Relaxed structures: Fm-3m NiSi2(111) on Fm-3m NaF(100)

5 cells of NiSi2(111) on 6 of NaF(100), with [1-21] along [011]; the film is strained by +1.5% and −2.3% in the plane and +0.5% along its normal. The learned potential PET-MAD placed the film on the substrate, for up to three pairs of terminations. DFT then relaxed up to 6 Å on each side of the interface, with the rest of the substrate held and the rest of the film rigid, and the same atoms of each slab alone.

The interface (48 F, 48 Na, 20 Ni and 40 Si atoms), relaxed in r2SCAN+rVV10:
156
Lattice="-6.4288 0 0 -3.2144 -9.6432 0 0 0 43.2" pbc="T T F"
F -6.427 -6.431 6.828
F -3.212 -6.431 6.828
F -6.427 -3.216 6.828
F -3.212 -3.216 6.828
F -6.427 -0.002 6.828
F -3.212 -0.002 6.828
Na -8.035 -8.039 6.864
Na -4.821 -8.039 6.864
Na -8.035 -4.824 6.864
Na -4.821 -4.824 6.864
Na -4.821 -1.61 6.864
Na -1.607 -1.61 6.864
Na -9.637 -9.64 9.138
Na -6.423 -9.64 9.138
F -8.028 -8.032 9.144
F -4.814 -8.032 9.144
Na -6.423 -6.426 9.138
Na -3.209 -6.426 9.138
F -8.028 -4.818 9.144
F -4.814 -4.818 9.144
Na -6.423 -3.212 9.138
Na -3.209 -3.212 9.138
F -4.814 -1.603 9.144
F -1.6 -1.603 9.144
Na -8.036 -8.036 11.433
Na -4.822 -8.036 11.433
F -6.429 -6.429 11.433
F -3.214 -6.429 11.433
Na -4.822 -4.822 11.433
Na -1.607 -4.822 11.433
F -6.429 -3.214 11.433
F -3.214 -3.214 11.433
Na -4.822 -1.607 11.433
Na -1.607 -1.607 11.433
F -3.214 0 11.433
F 0 0 11.433
F -8.036 -8.036 13.706
F -4.822 -8.036 13.706
Na -6.429 -6.429 13.706
Na -3.214 -6.429 13.706
F -4.822 -4.822 13.706
F -1.607 -4.822 13.706
Na -6.429 -3.214 13.706
Na -3.214 -3.214 13.706
F -4.822 -1.607 13.706
F -1.607 -1.607 13.706
Na -3.214 0 13.706
Na 0 0 13.706
Na -8.036 -8.036 15.978
Na -4.822 -8.036 15.978
F -6.429 -6.429 15.978
F -3.214 -6.429 15.978
Na -4.822 -4.822 15.978
Na -1.607 -4.822 15.978
F -6.429 -3.214 15.978
F -3.214 -3.214 15.978
Na -4.822 -1.607 15.978
Na -1.607 -1.607 15.978
F -3.214 0 15.978
F 0 0 15.978
F -8.036 -8.034 18.247
F -4.822 -8.035 18.248
Na -6.426 -9.642 18.265
Na -6.432 -6.426 18.267
Na -3.212 -6.428 18.265
F -4.822 -4.809 18.259
F -1.607 -4.8 18.279
Na -6.425 -3.213 18.284
Na -3.218 -3.213 18.281
F -4.822 -1.617 18.259
F -1.607 -1.626 18.279
Na -0.003 0 18.267
Na -8.037 -8.024 20.523
Na -4.823 -8.043 20.523
F -6.416 -6.389 20.545
F -3.229 -6.4 20.539
Na -4.815 -4.848 20.514
Na -4.815 -1.576 20.514
F -6.416 -0.036 20.546
F -3.229 -0.025 20.539
Na -1.615 -4.812 20.567
Na -1.615 -1.612 20.567
F -6.353 -3.212 20.692
F -3.287 -3.212 20.677
F -8.048 -8.153 22.672
F -4.834 -7.914 22.672
F -1.623 -4.86 22.729
F -1.623 -1.563 22.728
Na -3.307 -9.56 22.969
Na -6.34 -9.524 23.006
Na -6.521 -6.506 22.97
Na -3.124 -6.543 23.004
Na -6.558 -3.211 23.068
Na -3.08 -3.212 23.128
F -4.762 -4.923 23.72
F -4.761 -1.505 23.72
Si -4.681 -5.095 25.569
Si -4.68 -1.341 25.57
Si -4.674 -9 25.666
Si -7.887 -7.082 25.665
Si -1.445 -3.219 25.709
Ni -6.853 -9.052 26.346
Ni -3.639 -7.031 26.343
Ni -6.801 -5.153 26.393
Ni -3.622 -3.22 26.367
Ni -6.801 -1.287 26.392
Si -9.013 -8.973 27.087
Si -5.799 -7.11 27.088
Si -2.554 -5.143 27.088
Si -5.777 -3.22 27.115
Si -2.554 -1.297 27.089
Si -6.86 -9.008 28.644
Si -3.645 -7.061 28.642
Si -6.85 -5.14 28.672
Si -3.644 -3.212 28.653
Si -6.85 -1.285 28.671
Ni -9.022 -8.983 29.449
Ni -5.807 -7.081 29.45
Ni -2.591 -5.137 29.449
Ni -5.801 -3.21 29.471
Ni -2.59 -1.284 29.45
Si -4.76 -8.998 30.232
Si -7.974 -7.065 30.232
Si -4.758 -5.145 30.23
Si -1.543 -3.21 30.232
Si -4.758 -1.274 30.23
Si -9.051 -8.992 31.784
Si -5.837 -7.063 31.784
Si -2.623 -5.134 31.784
Si -5.837 -3.206 31.784
Si -2.623 -1.277 31.784
Ni -4.79 -8.991 32.544
Ni -8.004 -7.062 32.544
Ni -4.79 -5.134 32.544
Ni -1.575 -3.205 32.544
Ni -4.79 -1.276 32.544
Si -6.952 -8.99 33.349
Si -3.738 -7.061 33.349
Si -6.952 -5.133 33.349
Si -3.738 -3.204 33.349
Si -0.523 -1.275 33.349
Si -4.775 -8.994 34.907
Si -7.99 -7.065 34.907
Si -4.775 -5.137 34.907
Si -1.561 -3.208 34.907
Si -4.775 -1.279 34.907
Ni -6.944 -8.994 35.638
Ni -3.73 -7.065 35.638
Ni -6.944 -5.137 35.638
Ni -3.73 -3.208 35.638
Ni -0.515 -1.279 35.638
Si -9.107 -8.991 36.404
Si -5.893 -7.063 36.404
Si -2.678 -5.134 36.404
Si -5.893 -3.205 36.404
Si -2.678 -1.277 36.404

The strained slab of Fm-3m NiSi2(111) alone (20 Ni and 40 Si atoms), relaxed in r2SCAN+rVV10:
60
Lattice="-6.4288 0 0 -3.2144 -9.6432 0 0 0 24" pbc="T T F"
Si -4.654 -9.015 6.649
Si -7.869 -7.086 6.649
Si -4.654 -5.157 6.649
Si -1.44 -3.229 6.649
Si -4.654 -1.3 6.649
Ni -6.813 -9.016 7.37
Ni -3.599 -7.087 7.37
Ni -6.813 -5.159 7.37
Ni -3.599 -3.23 7.37
Ni -6.813 -1.301 7.37
Si -8.979 -9.016 8.084
Si -5.765 -7.088 8.084
Si -2.551 -5.159 8.084
Si -5.765 -3.23 8.084
Si -2.551 -1.302 8.084
Si -6.824 -9.012 9.651
Si -3.609 -7.083 9.651
Si -6.824 -5.154 9.651
Si -3.609 -3.226 9.651
Si -6.824 -1.297 9.651
Ni -8.987 -9.009 10.442
Ni -5.773 -7.081 10.442
Ni -2.558 -5.152 10.442
Ni -5.773 -3.224 10.442
Ni -2.558 -1.295 10.442
Si -4.724 -9.009 11.225
Si -7.939 -7.081 11.225
Si -4.724 -5.152 11.225
Si -1.51 -3.223 11.225
Si -4.725 -1.295 11.225
Si -9.004 -9.007 12.775
Si -5.789 -7.078 12.775
Si -2.575 -5.15 12.775
Si -5.789 -3.221 12.775
Si -2.575 -1.292 12.775
Ni -4.742 -9.006 13.536
Ni -7.956 -7.078 13.536
Ni -4.742 -5.149 13.536
Ni -1.528 -3.22 13.536
Ni -4.742 -1.292 13.536
Si -6.904 -9.005 14.341
Si -3.69 -7.077 14.341
Si -6.904 -5.148 14.341
Si -3.69 -3.219 14.341
Si -0.475 -1.291 14.341
Si -4.727 -9.009 15.899
Si -7.942 -7.081 15.899
Si -4.727 -5.152 15.899
Si -1.513 -3.223 15.899
Si -4.727 -1.295 15.899
Ni -6.896 -9.009 16.63
Ni -3.682 -7.081 16.63
Ni -6.896 -5.152 16.63
Ni -3.682 -3.223 16.63
Ni -0.467 -1.295 16.63
Si -9.059 -9.007 17.396
Si -5.845 -7.078 17.396
Si -2.631 -5.149 17.396
Si -5.845 -3.221 17.396
Si -2.631 -1.292 17.396
